Relaxed structures from a DFT study of a Si vacancy near the interface of SiO2 on Si(001) (model 3)

They can include metastable forms and reference structures, such as a clean host or a free molecule. Learned potentials proposed many of the starting structures, and made any amorphous part.

A periodic cell (H6O69Si132, charge -3, net moment 1 μB), relaxed in r2SCAN:
207
Lattice="10.8886 0 0 0 10.8886 0 0.5359 0.1607 30.0152" pbc="T T T"
O 2.882 7.943 0.029
O 8.335 2.627 0.28
Si 1.652 6.997 0.596
H 2.804 1.034 0.718
Si 4.32 4.071 0.722
Si 7.22 1.518 0.819
Si 9.534 3.642 0.803
Si 7.547 7.356 0.762
Si 9.22 9.101 0.769
Si 3.727 9.172 0.821
Si 1.455 0.717 1.217
Si 2.824 5.412 1.94
Si 8.448 5.473 1.931
Si 0.201 8.25 1.946
Si 5.644 8.197 1.921
Si 0.223 2.536 2.145
Si 5.611 2.693 2.099
Si 8.34 10.835 2.122
Si 1.803 9.837 2.803
Si 4.085 1.253 3.258
Si 7.001 4.162 3.325
Si 4.284 6.796 3.266
Si 9.789 6.83 3.341
Si 1.528 4.065 3.384
Si 6.861 9.567 3.421
Si 9.697 1.288 3.517
Si 2.92 8.345 4.457
Si 5.547 0.118 4.722
Si 2.943 2.723 4.703
Si 8.332 2.777 4.713
Si 0.211 5.484 4.731
Si 5.612 5.481 4.7
Si 8.339 8.196 4.676
Si 0.304 10.808 4.653
Si 1.516 1.384 6.045
Si 1.59 6.954 5.954
Si 4.224 9.574 6.022
Si 9.729 9.567 6.03
Si 6.963 1.425 6.072
Si 4.248 4.132 6.063
Si 9.712 4.119 6.074
Si 6.977 6.851 6.06
Si 8.353 0.047 7.395
Si 0.181 2.749 7.425
Si 5.61 2.783 7.429
Si 8.335 5.475 7.416
Si 2.905 5.559 7.375
Si 0.178 8.199 7.385
Si 5.597 8.229 7.401
Si 2.869 10.921 7.406
Si 1.542 4.155 8.74
Si 4.233 1.411 8.751
Si 9.689 1.402 8.801
Si 6.979 4.128 8.798
Si 9.714 6.836 8.758
Si 4.255 6.874 8.799
Si 1.511 9.562 8.773
Si 6.959 9.6 8.764
Si 5.581 0.083 10.119
Si 2.901 2.788 10.111
Si 5.625 5.496 10.143
Si 11.064 5.469 10.12
Si 8.323 8.2 10.078
Si 11.049 10.913 10.145
Si 8.322 2.764 10.169
Si 2.869 8.228 10.152
Si 1.549 1.406 11.467
Si 6.899 1.437 11.528
Si 4.27 4.129 11.502
Si 9.71 4.13 11.512
Si 1.53 6.81 11.499
Si 6.994 6.862 11.497
Si 9.652 9.536 11.466
Si 4.216 9.637 11.492
Si 11.088 2.746 12.811
Si 10.979 8.13 12.793
Si 5.601 8.263 12.769
Si 8.242 10.876 12.771
Si 2.874 0.087 12.9
Si 5.573 2.815 12.949
Si 2.937 5.482 12.854
Si 8.347 5.493 12.872
Si 9.632 1.345 14.024
Si 1.449 9.484 14.084
Si 1.596 4.079 14.188
Si 4.301 6.936 14.166
Si 6.9 9.563 14.218
Si 6.991 4.198 14.299
Si 9.679 6.83 14.294
Si 4.206 1.459 14.353
Si 10.886 10.773 15.335
Si 8.397 2.707 15.462
Si 11.124 5.422 15.528
Si 2.827 8.216 15.464
Si 5.775 5.788 15.602
Si 8.258 8.215 15.602
Si 5.594 10.943 15.628
Si 3.046 3.003 15.738
O 1.05 0.878 16.124
Si 10.111 3.691 16.722
Si 4.227 4.667 16.823
Si 1.802 6.598 16.829
Si 4.018 9.663 16.843
Si 9.397 9.784 16.846
Si 7.284 1.191 16.864
Si 0.799 2.043 17.214
O 2.32 2.634 17.236
Si 6.908 7.157 17.23
O 3.029 5.656 17.396
O 8.354 10.943 17.405
H 3.119 10.588 17.593
O 5.022 4.062 18.126
H 9.698 4.081 18.085
O 6.773 2.043 18.177
O 1.072 7.231 18.154
O 9.992 9.034 18.199
Si 5.37 8.557 18.351
O 11.146 1.285 18.556
Si 6.319 3.442 18.845
O 7.56 4.493 18.931
Si 10.62 7.711 18.898
O 9.556 6.478 18.952
Si 7.975 6.068 19.119
O 5.979 9.833 19.238
O 4.747 7.55 19.521
Si 10.885 1.273 20.14
O 5.851 3.128 20.353
O 11.061 8.149 20.402
O 9.308 1.222 20.577
O 4.641 0.809 20.748
O 0.653 2.628 20.696
O 7.723 6.362 20.73
Si 5.63 10.419 20.706
O 0.665 10.799 20.738
O 3.256 2.999 20.976
Si 4.55 7.687 21.123
Si 4.716 2.367 21.197
O 1.576 4.98 21.429
Si 10.905 9.443 21.351
O 7.005 10.921 21.372
O 3.029 7.276 21.5
O 4.899 9.223 21.537
Si 8.567 0.238 21.646
Si 1.789 3.361 21.565
O 9.313 9.693 21.571
O 5.509 6.703 21.971
Si 7.011 6.146 22.175
Si 2.315 6.094 22.342
O 6.988 4.581 22.635
O 5.2 2.555 22.736
O 0.719 9.175 22.774
O 8.71 0.828 23.138
O 1.569 2.801 23.059
O 3.454 5.26 23.135
O 1.309 6.723 23.434
O 7.691 6.999 23.382
Si 6.205 3.51 23.583
H 2.028 3.19 23.814
Si 0.624 8.091 23.967
O 9.985 7.768 24.312
O 7.202 2.545 24.406
Si 8.024 1.154 24.562
O 5.345 4.363 24.658
Si 3.896 5.069 24.671
Si 8.532 7.255 24.752
O 7.056 10.812 25.025
O 2.761 4.074 25.271
O 1.348 8.671 25.265
O 3.952 6.503 25.387
O 8.659 5.844 25.548
O 9.233 1.368 25.606
O 7.901 8.408 25.714
O 5.375 8.731 25.724
H 2.897 10.571 25.843
Si 6.761 9.541 26.017
O 0.673 2.667 26.057
Si 2.146 9.46 26.44
Si 4.47 7.595 26.473
Si 1.943 3.529 26.566
Si 10.111 2.22 26.665
O 9.3 3.601 26.942
Si 8.882 5.169 27.016
O 3.185 8.37 27.071
O 2.939 2.58 27.399
O 1.501 4.826 27.399
O 5.135 4.082 27.473
O 1.109 10.041 27.52
O 6.672 10.131 27.522
O 5.32 6.761 27.57
O 7.483 5.266 27.796
O 10.068 6.005 27.757
O 10.396 1.247 27.922
O 5.179 1.417 27.929
Si 4.365 2.795 28.139
Si 5.914 5.357 28.148
Si 0.512 5.451 28.527
Si 11.125 10.849 28.635
Si 5.964 0.186 28.673
O 10.019 9.828 29.227
O 1.344 6.583 29.295
H 7.76 7.297 29.341
O 7.147 0.878 29.524
O 10.909 4.252 29.473
O 4.918 10.216 29.541
O 4.095 3.205 29.672
O 5.722 5.261 29.745
O 1.175 0.457 29.831

A periodic cell (H6O69Si132, charge -2), relaxed in r2SCAN:
207
Lattice="10.8886 0 0 0 10.8886 0 0.5359 0.1607 30.0152" pbc="T T T"
O 2.896 7.932 0.038
O 8.347 2.617 0.28
Si 1.663 6.979 0.591
H 2.815 1.047 0.717
Si 4.332 4.06 0.721
Si 7.233 1.506 0.815
Si 9.547 3.631 0.797
Si 7.56 7.347 0.756
Si 3.744 9.148 0.832
Si 9.236 9.09 0.766
Si 1.466 0.72 1.209
Si 2.837 5.398 1.94
Si 8.462 5.464 1.926
Si 0.221 8.239 1.939
Si 5.659 8.178 1.928
Si 0.231 2.525 2.148
Si 5.626 2.68 2.094
Si 8.355 10.822 2.119
Si 1.865 9.815 2.759
Si 4.104 1.236 3.253
Si 7.018 4.147 3.318
Si 4.298 6.775 3.265
Si 9.807 6.82 3.333
Si 1.541 4.051 3.381
Si 6.878 9.555 3.418
Si 9.714 1.266 3.517
Si 2.937 8.33 4.448
Si 0.328 10.786 4.645
Si 5.563 0.103 4.718
Si 2.956 2.704 4.693
Si 8.348 2.76 4.704
Si 0.224 5.47 4.725
Si 5.629 5.461 4.695
Si 8.357 8.183 4.669
Si 1.601 6.943 5.945
Si 1.527 1.369 6.035
Si 6.991 6.838 6.049
Si 4.237 9.56 6.014
Si 9.745 9.557 6.02
Si 6.978 1.412 6.066
Si 4.26 4.114 6.054
Si 9.724 4.106 6.064
Si 0.195 2.736 7.415
Si 5.621 2.767 7.422
Si 2.917 5.544 7.364
Si 8.345 5.461 7.407
Si 0.19 8.186 7.376
Si 5.61 8.213 7.391
Si 2.881 10.907 7.397
Si 8.367 10.921 7.386
Si 4.242 1.397 8.744
Si 1.554 4.143 8.73
Si 9.724 6.823 8.745
Si 9.703 1.388 8.789
Si 6.988 4.115 8.789
Si 4.267 6.859 8.787
Si 1.522 9.549 8.764
Si 6.97 9.586 8.751
Si 5.59 0.064 10.114
Si 2.91 2.775 10.109
Si 0.185 5.457 10.115
Si 5.633 5.482 10.142
Si 2.882 8.214 10.148
Si 8.332 8.186 10.072
Si 11.063 10.903 10.143
Si 8.334 2.75 10.163
Si 1.559 1.395 11.474
Si 6.911 1.419 11.518
Si 4.276 4.117 11.504
Si 9.719 4.119 11.509
Si 1.536 6.802 11.492
Si 7.001 6.85 11.492
Si 9.661 9.525 11.459
Si 4.23 9.62 11.493
Si 11.096 2.737 12.83
Si 10.989 8.119 12.808
Si 5.612 8.248 12.788
Si 8.25 10.865 12.785
Si 2.886 0.074 12.917
Si 2.94 5.474 12.87
Si 8.356 5.484 12.885
Si 5.587 2.798 12.96
Si 9.634 1.339 14.043
Si 1.459 9.475 14.101
Si 1.594 4.077 14.212
Si 4.31 6.919 14.184
Si 6.915 9.549 14.236
Si 6.997 4.189 14.311
Si 9.687 6.821 14.31
Si 4.224 1.441 14.372
Si 10.902 10.771 15.37
Si 8.401 2.7 15.501
Si 2.836 8.204 15.497
Si 11.126 5.415 15.567
Si 5.784 5.775 15.638
Si 8.272 8.208 15.637
Si 5.607 10.927 15.661
Si 3.054 2.99 15.767
O 1.066 0.883 16.139
Si 10.122 3.678 16.761
Si 7.291 1.18 16.903
Si 4.235 4.652 16.859
Si 1.81 6.589 16.868
Si 4.023 9.654 16.875
Si 9.414 9.777 16.886
Si 0.812 2.03 17.252
O 2.331 2.626 17.264
Si 6.917 7.152 17.262
O 3.037 5.643 17.421
O 8.368 10.936 17.432
H 3.119 10.587 17.608
H 9.708 4.066 18.123
O 6.78 2.034 18.207
O 5.032 4.046 18.153
O 1.083 7.226 18.186
O 10.007 9.024 18.228
Si 5.375 8.553 18.386
O 11.15 1.254 18.572
Si 6.33 3.433 18.881
O 7.57 4.486 18.939
Si 10.631 7.701 18.937
O 9.566 6.468 18.966
Si 7.987 6.058 19.152
O 5.983 9.832 19.255
O 4.755 7.54 19.541
Si 10.9 1.258 20.165
O 5.867 3.123 20.384
O 11.07 8.138 20.435
O 9.324 1.213 20.6
O 0.675 2.622 20.687
Si 5.641 10.413 20.732
O 4.656 0.805 20.77
O 7.733 6.351 20.753
O 0.683 10.787 20.759
O 3.272 2.996 20.989
Si 4.556 7.677 21.149
Si 4.726 2.361 21.227
O 1.586 4.974 21.43
Si 10.921 9.436 21.387
O 7.022 10.909 21.384
O 3.035 7.271 21.516
Si 1.801 3.356 21.573
O 4.911 9.213 21.554
O 9.33 9.688 21.599
Si 8.581 0.232 21.674
O 5.517 6.689 21.985
Si 7.019 6.136 22.203
Si 2.319 6.084 22.356
O 7 4.57 22.656
O 5.209 2.547 22.764
O 0.74 9.169 22.803
O 1.569 2.791 23.061
O 3.46 5.251 23.145
O 8.711 0.827 23.161
O 1.307 6.708 23.442
O 7.695 6.996 23.402
Si 6.215 3.505 23.61
H 2.027 3.171 23.821
Si 0.633 8.075 23.99
O 9.989 7.766 24.323
O 7.208 2.539 24.436
Si 8.025 1.145 24.588
O 5.354 4.369 24.674
Si 3.898 5.059 24.683
Si 8.54 7.25 24.772
O 7.055 10.802 25.045
O 2.771 4.049 25.272
O 1.36 8.639 25.292
O 3.938 6.491 25.404
O 9.234 1.35 25.632
O 8.669 5.837 25.561
O 7.91 8.401 25.736
O 5.382 8.71 25.721
H 2.904 10.556 25.836
Si 6.761 9.526 26.029
O 0.68 2.648 26.057
Si 2.161 9.449 26.449
Si 4.476 7.583 26.481
Si 1.947 3.513 26.566
Si 10.12 2.209 26.676
O 9.315 3.593 26.954
Si 8.891 5.159 27.026
O 3.205 8.371 27.092
O 2.938 2.57 27.412
O 1.501 4.816 27.388
O 5.14 4.069 27.481
O 1.124 10.039 27.526
O 6.654 10.106 27.54
O 5.329 6.748 27.575
O 7.491 5.25 27.806
O 10.071 5.997 27.775
O 10.41 1.246 27.939
O 5.178 1.404 27.943
Si 4.366 2.784 28.145
Si 5.922 5.345 28.151
Si 0.524 5.439 28.523
Si 11.137 10.843 28.636
Si 5.962 0.175 28.684
O 10.031 9.819 29.228
O 1.363 6.566 29.291
H 7.769 7.289 29.338
O 7.155 0.862 29.528
O 10.932 4.239 29.478
O 4.917 10.222 29.577
O 4.099 3.196 29.68
O 1.186 0.444 29.838
O 5.731 5.252 29.75

A periodic cell (H6O69Si132, charge -2), relaxed in r2SCAN:
207
Lattice="10.8886 0 0 0 10.8886 0 0.5359 0.1607 30.0152" pbc="T T T"
O 8.301 2.723 0.233
O 2.75 8.247 0.217
Si 1.304 1.279 0.722
Si 4.346 4.216 0.703
Si 7.216 1.604 0.79
Si 9.407 3.797 0.836
Si 1.554 7.242 0.768
Si 7.375 7.408 0.801
Si 9.087 9.098 0.772
Si 3.795 9.399 0.8
Si 2.761 5.5 1.928
Si 8.305 5.542 1.965
Si 5.518 8.26 1.999
Si 0.042 2.634 2.14
Si 5.636 2.804 2.059
Si 8.287 10.878 2.094
Si 2.586 0.022 2.234
Si 0.038 8.463 2.179
Si 4.203 1.38 3.312
Si 1.492 4.065 3.342
Si 4.126 6.873 3.341
Si 7.025 4.125 3.39
Si 9.716 6.809 3.36
Si 6.865 9.567 3.433
Si 9.876 1.043 3.457
Si 0.776 10.224 4.012
Si 8.429 2.603 4.682
Si 2.867 2.704 4.712
Si 0.171 5.436 4.726
Si 5.564 5.472 4.708
Si 8.311 8.155 4.711
Si 2.663 8.335 4.692
Si 5.528 0.034 4.757
Si 1.499 1.119 5.84
Si 9.879 9.511 5.857
Si 6.992 1.342 6.06
Si 9.728 4.004 6.052
Si 4.246 4.062 6.052
Si 1.556 6.786 6.076
Si 6.964 6.79 6.065
Si 4.196 9.483 6.071
Si 0.22 2.561 7.307
Si 8.432 10.813 7.299
Si 5.627 2.705 7.407
Si 2.898 5.406 7.429
Si 8.342 5.382 7.387
Si 0.134 8.122 7.384
Si 5.601 8.147 7.418
Si 2.864 10.88 7.396
Si 4.245 1.337 8.74
Si 9.701 1.307 8.741
Si 1.534 3.974 8.717
Si 9.705 6.743 8.749
Si 1.504 9.489 8.745
Si 7.009 9.518 8.719
Si 6.982 4.056 8.779
Si 4.25 6.784 8.798
Si 2.913 2.683 10.127
Si 8.338 2.677 10.132
Si 5.628 5.419 10.144
Si 11.066 5.353 10.083
Si 8.326 8.108 10.077
Si 2.863 8.154 10.136
Si 11.05 10.838 10.127
Si 5.612 10.887 10.085
Si 9.659 9.456 11.45
Si 1.55 1.314 11.477
Si 6.918 1.355 11.5
Si 9.711 4.044 11.497
Si 4.271 4.053 11.502
Si 1.525 6.72 11.465
Si 6.992 6.785 11.5
Si 4.235 9.556 11.469
Si 11.092 2.672 12.825
Si 10.99 8.047 12.791
Si 5.604 8.191 12.786
Si 8.251 10.803 12.776
Si 5.594 2.737 12.946
Si 2.935 5.418 12.859
Si 8.355 5.416 12.879
Si 2.888 10.888 12.908
Si 9.63 1.28 14.039
Si 1.457 9.404 14.095
Si 1.587 4.027 14.201
Si 4.299 6.866 14.181
Si 6.909 9.497 14.229
Si 6.992 4.132 14.309
Si 9.684 6.763 14.3
Si 4.225 1.384 14.352
Si 10.903 10.715 15.362
Si 8.399 2.646 15.498
Si 2.831 8.148 15.506
Si 11.126 5.369 15.564
Si 5.782 5.73 15.633
Si 8.271 8.157 15.626
Si 3.061 2.945 15.74
Si 5.608 10.883 15.655
O 1.067 0.825 16.136
Si 10.122 3.629 16.751
Si 4.233 4.603 16.847
Si 7.291 1.134 16.909
Si 1.805 6.537 16.883
Si 4.021 9.615 16.866
Si 9.413 9.725 16.875
Si 0.824 1.99 17.231
O 2.344 2.578 17.238
Si 6.913 7.114 17.257
O 3.031 5.583 17.423
O 8.369 10.885 17.427
H 3.116 10.549 17.596
O 5.031 3.985 18.135
H 9.711 4.011 18.116
O 6.788 1.985 18.221
O 1.08 7.167 18.209
O 10.009 8.974 18.217
Si 5.38 8.533 18.379
O 11.181 1.247 18.575
Si 6.329 3.391 18.878
O 7.567 4.448 18.934
Si 10.625 7.661 18.947
O 9.557 6.429 18.983
Si 7.976 6.021 19.15
O 5.989 9.816 19.246
O 4.755 7.528 19.539
Si 10.906 1.25 20.159
O 5.854 3.112 20.386
O 11.042 8.125 20.445
O 9.321 1.202 20.555
O 0.67 2.602 20.724
O 7.703 6.321 20.748
Si 5.641 10.411 20.717
O 4.649 0.797 20.751
O 0.68 10.774 20.751
O 3.258 2.982 21.02
Si 4.543 7.683 21.142
Si 4.717 2.346 21.231
O 1.578 4.975 21.422
Si 10.911 9.434 21.387
O 7.019 10.911 21.377
O 3.016 7.284 21.497
O 4.902 9.219 21.543
Si 1.79 3.359 21.597
O 9.327 9.707 21.627
Si 8.577 0.254 21.657
O 5.499 6.706 21.994
Si 6.992 6.132 22.201
Si 2.303 6.098 22.338
O 6.944 4.575 22.67
O 5.204 2.517 22.768
O 0.747 9.178 22.798
O 8.719 0.92 23.114
O 1.554 2.841 23.106
O 3.448 5.281 23.136
O 1.29 6.715 23.43
O 7.688 6.984 23.395
Si 6.169 3.506 23.624
H 1.95 3.289 23.863
Si 0.625 8.084 23.98
O 9.976 7.788 24.297
O 7.191 2.579 24.458
Si 8.079 1.228 24.564
O 5.273 4.339 24.683
Si 3.878 5.145 24.682
Si 8.539 7.254 24.756
O 7.166 10.847 25.03
O 2.666 4.287 25.337
O 4.03 6.602 25.34
O 1.343 8.633 25.294
O 9.317 1.502 25.56
O 8.694 5.852 25.563
O 7.897 8.401 25.717
O 5.383 8.853 25.711
H 2.795 10.616 25.872
Si 6.812 9.585 26.002
O 0.705 2.808 26.255
Si 4.503 7.691 26.448
Si 2.103 9.465 26.464
Si 10.117 2.291 26.726
Si 1.99 3.688 26.689
O 9.282 3.651 27.043
Si 8.94 5.242 27.055
O 3.204 8.422 27.078
O 3.09 2.725 27.355
O 5.285 4.203 27.461
O 5.371 6.88 27.549
O 1.038 9.996 27.55
O 6.747 10.17 27.512
O 1.64 4.938 27.644
O 10.162 6.087 27.725
O 5.293 1.501 27.824
O 10.317 1.212 27.916
O 7.572 5.436 27.873
Si 4.523 2.898 28.084
Si 5.991 5.503 28.158
Si 6.035 0.271 28.603
Si 0.545 5.618 28.642
Si 10.979 10.774 28.623
O 9.877 9.729 29.185
O 1.25 6.824 29.449
H 7.62 7.34 29.381
O 7.187 0.949 29.493
O 4.954 10.333 29.475
H 2.389 2.247 29.648
O 4.33 3.243 29.645
O 10.874 4.447 29.586
O 5.724 5.434 29.75
O 0.923 0.324 29.919

A periodic cell (H6O69Si132, charge -1, net moment 1 μB), relaxed in r2SCAN:
207
Lattice="10.8886 0 0 0 10.8886 0 0.5359 0.1607 30.0152" pbc="T T T"
O 2.821 8.069 0.08
O 8.357 2.637 0.272
Si 1.626 7.045 0.605
Si 3.912 9.19 0.627
H 2.832 0.848 0.699
Si 4.315 4.067 0.684
Si 7.523 7.324 0.736
Si 9.165 9.095 0.735
Si 7.218 1.546 0.786
Si 9.566 3.629 0.798
Si 1.492 0.606 1.262
Si 2.798 5.414 1.894
Si 8.42 5.444 1.926
Si 5.641 8.166 1.929
Si 0.096 8.215 1.962
Si 0.249 2.488 2.141
Si 5.6 2.706 2.076
Si 8.299 10.836 2.089
Si 1.459 9.818 3.062
Si 4.059 1.279 3.221
Si 4.21 6.813 3.243
Si 6.95 4.178 3.312
Si 9.715 6.798 3.349
Si 1.505 4.073 3.36
Si 6.825 9.589 3.406
Si 9.629 1.322 3.478
Si 2.854 8.352 4.465
Si 5.5 0.137 4.695
Si 2.932 2.744 4.676
Si 8.279 2.802 4.701
Si 0.174 5.47 4.716
Si 5.56 5.506 4.679
Si 8.281 8.191 4.661
Si 0.154 10.887 4.739
Si 1.546 6.939 5.946
Si 1.511 1.417 6.039
Si 6.93 6.853 6.048
Si 4.188 9.59 6
Si 6.924 1.428 6.052
Si 4.218 4.145 6.052
Si 9.677 4.118 6.063
Si 9.651 9.537 6.055
Si 2.84 0.04 7.397
Si 8.306 0.06 7.396
Si 0.146 2.754 7.418
Si 5.581 2.792 7.413
Si 8.3 5.479 7.4
Si 2.875 5.561 7.369
Si 0.147 8.193 7.383
Si 5.553 8.232 7.382
Si 4.206 1.421 8.738
Si 1.514 4.157 8.73
Si 9.679 6.832 8.747
Si 6.918 9.6 8.749
Si 9.662 1.403 8.793
Si 6.95 4.132 8.785
Si 4.223 6.878 8.787
Si 1.481 9.569 8.763
Si 5.552 0.087 10.111
Si 2.875 2.791 10.108
Si 5.597 5.501 10.137
Si 11.034 5.47 10.113
Si 2.844 8.235 10.146
Si 8.292 8.202 10.069
Si 11.025 10.92 10.143
Si 8.297 2.771 10.162
Si 1.527 1.409 11.47
Si 6.881 1.436 11.514
Si 4.247 4.133 11.501
Si 9.687 4.132 11.51
Si 1.505 6.815 11.485
Si 6.97 6.862 11.49
Si 9.627 9.537 11.456
Si 4.199 9.636 11.49
Si 11.068 2.751 12.829
Si 10.963 8.13 12.801
Si 5.587 8.265 12.783
Si 8.221 10.882 12.781
Si 2.858 0.09 12.911
Si 2.912 5.492 12.863
Si 8.329 5.498 12.884
Si 5.564 2.815 12.955
Si 9.609 1.352 14.04
Si 1.439 9.483 14.094
Si 1.571 4.093 14.205
Si 4.289 6.933 14.177
Si 6.893 9.563 14.231
Si 6.976 4.201 14.31
Si 9.668 6.831 14.305
Si 4.205 1.453 14.361
Si 10.888 10.787 15.362
Si 8.385 2.715 15.502
Si 2.822 8.22 15.493
Si 11.107 5.426 15.567
Si 5.769 5.794 15.63
Si 8.262 8.227 15.626
Si 3.046 3.009 15.748
Si 5.588 10.941 15.655
O 1.063 0.907 16.102
Si 10.114 3.682 16.763
Si 4.223 4.666 16.85
Si 7.274 1.192 16.899
Si 1.797 6.603 16.862
Si 4.014 9.667 16.877
Si 9.406 9.793 16.883
Si 0.818 2.037 17.236
O 2.333 2.64 17.243
Si 6.913 7.165 17.246
O 3.022 5.654 17.408
O 8.356 10.95 17.419
H 3.105 10.6 17.602
O 5.017 4.051 18.137
H 9.707 4.067 18.127
O 6.758 2.037 18.203
O 1.077 7.248 18.176
O 9.995 9.036 18.221
Si 5.383 8.57 18.38
O 11.187 1.245 18.554
Si 6.315 3.442 18.87
O 7.559 4.492 18.902
O 9.563 6.475 18.938
Si 10.623 7.713 18.931
Si 7.987 6.059 19.126
O 6.005 9.842 19.246
O 4.772 7.549 19.529
Si 10.921 1.254 20.145
O 5.857 3.147 20.377
O 11.057 8.143 20.43
O 9.337 1.201 20.538
O 0.683 2.62 20.678
O 7.737 6.342 20.726
Si 5.665 10.422 20.727
O 4.677 0.81 20.755
O 0.699 10.786 20.755
O 3.275 2.984 21.006
Si 4.576 7.684 21.138
Si 4.736 2.362 21.227
O 1.601 4.977 21.428
Si 10.933 9.439 21.388
O 7.043 10.92 21.387
O 3.055 7.271 21.499
O 4.933 9.219 21.545
Si 8.606 0.255 21.648
Si 1.801 3.356 21.573
O 9.348 9.705 21.619
O 5.535 6.696 21.974
Si 7.031 6.125 22.178
Si 2.353 6.081 22.343
O 7.005 4.563 22.637
O 5.235 2.532 22.761
O 0.764 9.158 22.797
O 8.78 0.916 23.105
O 1.553 2.806 23.066
O 3.499 5.242 23.121
O 7.726 6.972 23.373
O 1.377 6.71 23.459
Si 6.234 3.5 23.601
H 2.013 3.195 23.818
Si 0.667 8.065 23.983
O 10.032 7.705 24.297
O 7.24 2.553 24.436
Si 8.083 1.171 24.538
O 5.37 4.354 24.672
Si 3.931 5.079 24.663
Si 8.576 7.213 24.736
O 7.13 10.785 24.909
O 2.776 4.116 25.282
O 1.35 8.651 25.304
O 4.014 6.525 25.358
O 9.268 1.353 25.623
O 8.676 5.809 25.551
O 7.956 8.384 25.682
O 5.431 8.762 25.722
H 2.888 10.579 25.844
Si 6.845 9.546 25.932
O 0.69 2.698 26.073
Si 4.523 7.615 26.447
Si 2.171 9.452 26.45
Si 1.966 3.555 26.569
Si 10.142 2.21 26.68
O 9.316 3.578 26.988
Si 8.899 5.148 27.02
O 3.24 8.379 27.065
O 2.958 2.583 27.385
O 1.548 4.842 27.44
O 6.843 10.211 27.413
O 5.145 4.101 27.463
O 5.359 6.782 27.561
O 1.163 10.013 27.577
O 7.506 5.259 27.817
O 10.082 5.997 27.76
O 10.46 1.239 27.942
O 5.223 1.431 27.855
Si 4.392 2.796 28.1
Si 5.933 5.37 28.131
Si 6.076 0.22 28.533
Si 0.534 5.479 28.529
Si 11.14 10.817 28.652
O 9.995 9.804 29.204
O 1.328 6.647 29.302
H 7.708 7.273 29.325
O 5.063 10.125 29.325
O 7.175 0.919 29.478
O 10.954 4.294 29.512
O 4.133 3.156 29.655
O 5.705 5.277 29.731
O 1.132 0.357 29.93
